Relaxed crystal structures

NaGaSnO4 (Pnma), relaxed in r2SCAN:
{"group": "Pnma", "cell": {"a": 9.253, "b": 3.058, "c": 10.921}, "sites": [["Na", "4c", 0.2556, 0.25, 0.1564], ["Ga", "4c", 0.4453, 0.25, 0.3953], ["Sn", "4c", 0.4074, 0.25, 0.8922], ["O", "4c", 0.0276, 0.25, 0.2819], ["O", "4c", 0.1162, 0.25, 0.5222], ["O", "4c", 0.1949, 0.25, 0.8458], ["O", "4c", 0.4226, 0.25, 0.5738]]}

CaInGaO4 (Pnma), relaxed in r2SCAN:
{"group": "Pnma", "cell": {"a": 9.474, "b": 3.118, "c": 10.869}, "sites": [["Ca", "4c", 0.2572, 0.25, 0.1547], ["Ga", "4c", 0.443, 0.25, 0.3906], ["In", "4c", 0.4081, 0.25, 0.8922], ["O", "4c", 0.0355, 0.25, 0.2694], ["O", "4c", 0.1226, 0.25, 0.5316], ["O", "4c", 0.1876, 0.25, 0.8342], ["O", "4c", 0.4156, 0.25, 0.5662]]}

BeGa2O4 (Pnma), relaxed in r2SCAN:
{"group": "Pnma", "cell": {"a": 9.212, "b": 2.966, "c": 9.634}, "sites": [["Ga", "4c", 0.1202, 0.25, 0.5717], ["Ga", "4c", 0.1142, 0.25, 0.1955], ["Be", "4c", 0.1579, 0.25, 0.8828], ["O", "4c", -0.0051, 0.25, 0.8691], ["O", "4c", 0.242, 0.25, 0.7442], ["O", "4c", 0.2452, 0.25, 0.0196], ["O", "4c", 0.0166, 0.25, 0.3843]]}

CaGa2O4 (Pnma), relaxed in PBE0:
{"group": "Pnma", "cell": {"a": 9.114, "b": 2.982, "c": 10.562}, "sites": [["Ca", "4c", 0.2573, 0.25, 0.1545], ["Ga", "4c", 0.4356, 0.25, 0.3885], ["Ga", "4c", 0.418, 0.25, 0.8958], ["O", "4c", 0.0269, 0.25, 0.2837], ["O", "4c", 0.1173, 0.25, 0.5221], ["O", "4c", 0.204, 0.25, 0.8394], ["O", "4c", 0.4185, 0.25, 0.572]]}
